Relaxed surfaces of Li3ScO3 (R-3)

Miller indices refer to the conventional cell with roughly a = 5.6 Å, c = 15.3 Å. A slab's termination, or an adsorbate's site, needn't be the most stable one. Unless it was free, the lattice is the bulk crystal's, which may come from another functional.

A (10-10) slab (42 Li, 42 O and 14 Sc atoms), relaxed in r2SCAN+rVV10:
98
Lattice="5.5187 0 0 0 15.1143 0 0 0 26.6026" pbc="T T F"
Li 3.416 2.021 7.649
Li 1.614 3.203 7.799
O 3.347 3.833 7.834
O 1.754 1.22 7.918
O 4.019 13.961 7.956
Sc 0.15 15.09 8.015
Li 3.376 12.277 8.224
Li 0.05 10.281 8.312
Li 4.752 3.271 8.991
O 4.606 1.31 9.059
Li 0.583 7.047 9.174
O 1.127 13.922 9.21
O 0.509 8.882 9.301
O 4.494 11.305 9.32
Sc 2.868 15.033 9.316
Sc 2.893 4.957 9.379
O 1.03 3.816 9.499
Li 4.284 8.181 9.512
Li 5.001 13.074 9.533
Li 0.985 1.893 9.605
O 4.446 6.274 9.578
O 1.729 6.345 10.558
Li 1.844 8.346 10.565
O 3.849 3.792 10.746
Li 3.996 1.838 10.828
Li 3.358 11.876 10.754
O 2.144 1.259 10.917
Sc 0.056 5.057 10.905
Sc 5.443 10.175 10.877
O 3.467 13.858 10.878
Li 1.567 13.203 10.965
Li 2.075 3.21 11.136
O 3.693 8.82 11.147
Li 3.57 6.847 11.219
O 1.623 11.292 11.203
Li 4.64 13.278 12.238
Li 0.734 1.821 12.335
O 1.002 8.829 12.332
O 4.438 11.333 12.303
O 0.747 3.797 12.428
Li 1.188 6.926 12.374
Sc 2.758 0.03 12.501
O 4.861 6.288 12.513
Sc 2.684 10.019 12.514
Li 4.401 3.232 12.601
O 4.48 1.242 12.685
Li 4.772 8.274 12.668
O 1.006 13.874 12.718
Li 0.804 11.87 12.812
Li 1.955 3.244 13.79
O 1.754 1.24 13.885
Li 3.506 6.841 13.935
O 3.798 13.873 13.917
Li 3.877 11.882 14.001
Sc 0.075 5.095 14.088
O 3.418 8.826 14.09
Sc 0.001 15.085 14.102
Li 1.572 8.189 14.229
O 2.013 11.318 14.174
O 3.84 3.782 14.299
O 1.757 6.285 14.271
Li 2.025 13.293 14.267
Li 3.638 1.836 14.365
O 1.136 3.823 15.4
Li 4.708 8.267 15.383
O 4.585 6.294 15.455
Li 0.684 11.905 15.466
Li 1.193 1.911 15.638
O 4.811 1.256 15.725
Sc 2.835 4.939 15.726
Sc 2.703 10.057 15.698
O 0.616 13.855 15.686
Li 4.92 3.239 15.849
Li 4.282 13.277 15.775
O 4.429 11.322 15.857
Li 0.915 6.769 16.038
O 1.031 8.769 16.044
O 3.832 8.84 17.025
Li 1.774 13.221 16.998
Li 3.277 2.04 17.069
Li 3.994 6.933 17.09
O 1.729 11.298 17.104
Sc 5.385 10.158 17.224
Sc 5.41 0.081 17.287
O 3.784 3.81 17.282
O 2.25 6.232 17.301
O 1.633 1.192 17.392
Li 2.177 8.067 17.429
O 3.672 13.805 17.544
Li 3.526 11.844 17.611
Li 2.709 4.834 18.29
Li 4.902 2.838 18.379
Sc 2.609 0.024 18.588
O 4.259 1.153 18.647
O 1.005 13.894 18.685
O 4.931 11.282 18.769
Li 1.145 11.912 18.804
Li 4.862 13.094 18.953

A (10-10) slab (42 Li, 42 O and 14 Sc atoms), relaxed in r2SCAN+rVV10:
98
Lattice="5.5187 0 0 0 15.1143 0 0 0 28.0176" pbc="T T F"
Li 3.7 1.959 7.471
Li 1.782 2.986 7.805
O 3.447 3.785 7.797
O 2.072 1.083 7.932
Li 4.823 3.229 8.955
Li 0.611 7.046 9.083
O 4.624 1.351 9.158
Sc 3.087 0.225 9.308
Li 0.883 1.507 9.338
Sc 2.925 4.927 9.264
O 1.067 3.823 9.423
Li 4.325 8.181 9.361
O 0.523 8.868 9.362
O 4.48 6.27 9.506
O 1.758 6.344 10.506
Li 1.944 8.261 10.455
O 3.841 3.836 10.723
Li 3.302 11.973 10.651
O 3.236 13.819 10.723
O 2.114 1.257 10.833
Li 4.03 1.959 10.834
Sc 0.089 5.044 10.795
Sc 0.087 9.954 10.902
Li 2.022 3.166 10.96
O 3.731 8.823 11.047
Li 1.495 13.145 10.983
Li 3.608 6.796 11.119
O 1.647 11.27 11.108
Li 4.595 13.321 12.027
O 4.445 11.364 12.073
Li 0.683 1.842 12.226
Li 1.213 6.891 12.301
O 1.038 8.813 12.303
Sc 2.698 0.034 12.397
O 0.726 3.808 12.392
Sc 2.768 10.045 12.419
Li 4.348 3.302 12.539
O 4.871 6.294 12.478
O 4.428 1.249 12.606
Li 4.775 8.203 12.616
O 0.939 13.861 12.599
Li 0.778 11.851 12.725
Li 1.91 3.216 13.735
O 1.711 1.23 13.763
O 3.764 13.866 13.778
Li 3.516 6.851 13.863
Li 3.909 11.939 13.861
Sc 0.062 5.089 14.021
O 3.465 8.827 13.975
O 2.053 11.325 14.042
Sc 5.457 15.064 13.996
O 1.755 6.287 14.24
Li 1.61 8.213 14.156
Li 2.003 13.302 14.155
Li 3.608 1.822 14.283
O 3.808 3.808 14.255
Li 4.741 8.301 15.293
O 1.09 3.789 15.411
O 4.58 6.291 15.418
Li 0.744 11.949 15.402
Li 1.171 1.736 15.478
O 0.648 13.859 15.539
O 4.793 1.231 15.625
Sc 2.821 5.004 15.62
Sc 2.751 10.108 15.599
O 4.48 11.339 15.714
Li 4.306 13.261 15.717
Li 4.835 3.196 15.791
O 1.074 8.788 15.945
Li 0.923 6.832 15.991
O 3.872 8.882 16.91
Li 1.911 13.357 16.898
Li 4.024 7.007 17.035
O 1.788 11.33 16.971
Li 3.496 1.872 17.057
Sc 5.432 10.199 17.116
Li 1.488 3.079 17.184
O 3.405 3.781 17.184
Sc 5.429 15.108 17.222
O 1.678 1.202 17.295
O 2.282 6.333 17.295
Li 2.216 8.179 17.367
O 3.761 13.809 17.511
Li 3.574 11.892 17.563
O 1.039 13.882 18.511
O 4.452 1.215 18.594
Li 4.636 3.531 18.68
Sc 2.432 4.813 18.71
O 4.996 11.284 18.656
Li 1.194 11.971 18.657
Sc 2.594 0.111 18.754
O 0.895 3.687 18.86
Li 4.908 13.107 18.935
Li 0.696 1.809 19.063
O 3.447 3.955 20.086
O 2.072 1.253 20.221
Li 3.737 2.052 20.213
Li 1.818 3.08 20.546

A (10-10) slab (66 Li, 66 O and 22 Sc atoms), relaxed in r2SCAN+rVV10 with the first 56 atoms held:
154
Lattice="5.5187 0 0 0 15.1143 0 0 0 32.975" pbc="T T F"
Li 1.896 3.22 13.822
O 1.748 1.243 13.883
Li 3.469 6.856 13.911
O 3.82 13.871 13.911
Li 3.946 11.894 14.009
Sc 0 5.076 14.098
O 3.447 8.833 14.07
O 2.072 11.319 14.126
Sc 0 15.077 14.098
Li 1.573 8.258 14.187
O 3.771 3.795 14.313
O 1.699 6.281 14.285
Li 2.05 13.296 14.284
Li 3.623 1.818 14.373
Li 4.655 8.258 15.416
O 1.06 3.795 15.504
O 4.507 6.281 15.476
Li 0.709 11.894 15.505
Li 1.186 1.818 15.602
O 4.831 1.243 15.719
Sc 2.759 5.001 15.691
Sc 2.759 10.114 15.691
O 0.688 13.871 15.663
Li 4.332 13.296 15.78
Li 4.809 3.22 15.877
O 1.011 8.833 15.906
O 4.458 11.319 15.878
Li 0.864 6.856 15.966
Li 1.896 13.296 17.009
Li 3.469 1.818 17.098
O 3.82 8.833 17.097
O 1.748 11.319 17.069
Li 3.946 6.856 17.195
Sc 0 0.038 17.284
O 3.447 3.795 17.256
O 2.072 6.281 17.312
Sc 0 10.039 17.284
Li 1.573 3.22 17.373
O 1.699 1.243 17.471
Li 2.05 8.258 17.47
O 3.771 13.871 17.499
Li 3.623 11.894 17.559
Li 4.655 3.22 18.602
O 4.507 1.243 18.662
Li 0.709 6.856 18.691
O 1.06 13.871 18.69
O 0.688 8.833 18.849
Li 1.186 11.894 18.788
Sc 2.759 5.076 18.877
O 4.831 11.319 18.905
Sc 2.759 15.077 18.877
Li 4.332 8.258 18.966
O 1.011 3.795 19.092
O 4.458 6.281 19.064
Li 4.809 13.296 19.064
Li 0.864 1.818 19.153
Li 3.405 2.036 7.648
Li 1.601 3.213 7.815
O 1.745 1.236 7.915
O 3.332 3.847 7.85
O 4.013 13.974 7.941
Sc 0.143 15.105 8.009
Li 3.438 12.266 8.175
Li 0.095 10.282 8.307
Li 4.739 3.275 9.001
O 4.597 1.321 9.054
Li 0.584 7.041 9.194
O 1.115 13.947 9.213
O 0.528 8.872 9.291
O 4.525 11.31 9.298
Sc 2.862 15.038 9.308
Sc 2.882 4.961 9.401
O 1.017 3.816 9.524
Li 4.295 8.191 9.501
Li 4.997 13.092 9.541
Li 0.979 1.894 9.61
O 4.442 6.271 9.597
O 1.719 6.337 10.585
Li 1.858 8.349 10.57
Li 3.375 11.873 10.726
Li 3.983 1.838 10.826
O 3.836 3.791 10.763
O 2.137 1.262 10.92
Sc 0.041 5.054 10.921
Sc 5.467 10.175 10.869
O 3.475 13.864 10.865
Li 1.577 13.201 10.95
O 3.716 8.825 11.137
Li 2.061 3.209 11.16
Li 3.572 6.869 11.225
O 1.646 11.294 11.179
Li 4.652 13.279 12.226
Li 0.72 1.807 12.33
O 1.022 8.832 12.314
O 4.468 11.342 12.282
Li 1.162 6.925 12.386
Sc 2.758 0.021 12.494
O 0.71 3.794 12.469
O 4.833 6.281 12.536
Sc 2.713 10.04 12.506
Li 4.362 3.215 12.609
O 4.47 1.248 12.686
Li 4.784 8.3 12.684
O 1.019 13.879 12.704
Li 0.838 11.882 12.8
Li 1.921 8.27 20.175
O 3.808 3.79 20.289
O 1.74 6.273 20.271
Li 3.494 11.853 20.291
Li 3.916 1.823 20.366
O 3.445 13.872 20.439
O 2.049 1.244 20.505
Sc 0.001 5.017 20.481
Sc 0.046 10.113 20.469
Li 2.04 3.231 20.645
Li 1.597 13.228 20.589
Li 3.626 6.874 20.749
O 3.81 8.811 20.693
O 1.737 11.321 20.661
Li 4.706 13.283 21.75
Li 0.699 1.829 21.815
O 1.113 8.858 21.796
O 4.562 11.327 21.838
Li 1.182 6.951 22.025
Li 4.295 3.201 22.148
O 0.622 3.776 22.055
O 4.803 6.288 22.11
Sc 2.811 9.977 22.106
Sc 2.718 15.099 22.054
O 4.442 1.247 22.212
Li 4.903 8.28 22.249
Li 0.902 11.804 22.405
O 1.04 13.815 22.39
Li 1.781 3.145 23.365
Li 3.281 7.06 23.433
O 3.836 13.881 23.378
O 1.742 1.223 23.451
Li 3.983 11.961 23.473
Sc 5.396 0.077 23.574
Sc 5.416 5.115 23.667
O 3.753 8.842 23.677
O 2.231 11.28 23.684
O 1.645 6.206 23.762
Li 2.175 13.111 23.781
O 3.681 3.717 23.921
Li 3.539 1.763 23.974
Li 2.664 9.871 24.668
Li 4.84 7.886 24.8
Sc 2.616 5.047 24.966
O 4.265 6.178 25.034
O 4.946 1.191 25.125
O 1.014 3.802 25.06
Li 1.158 1.826 25.16
Li 4.873 3.002 25.327
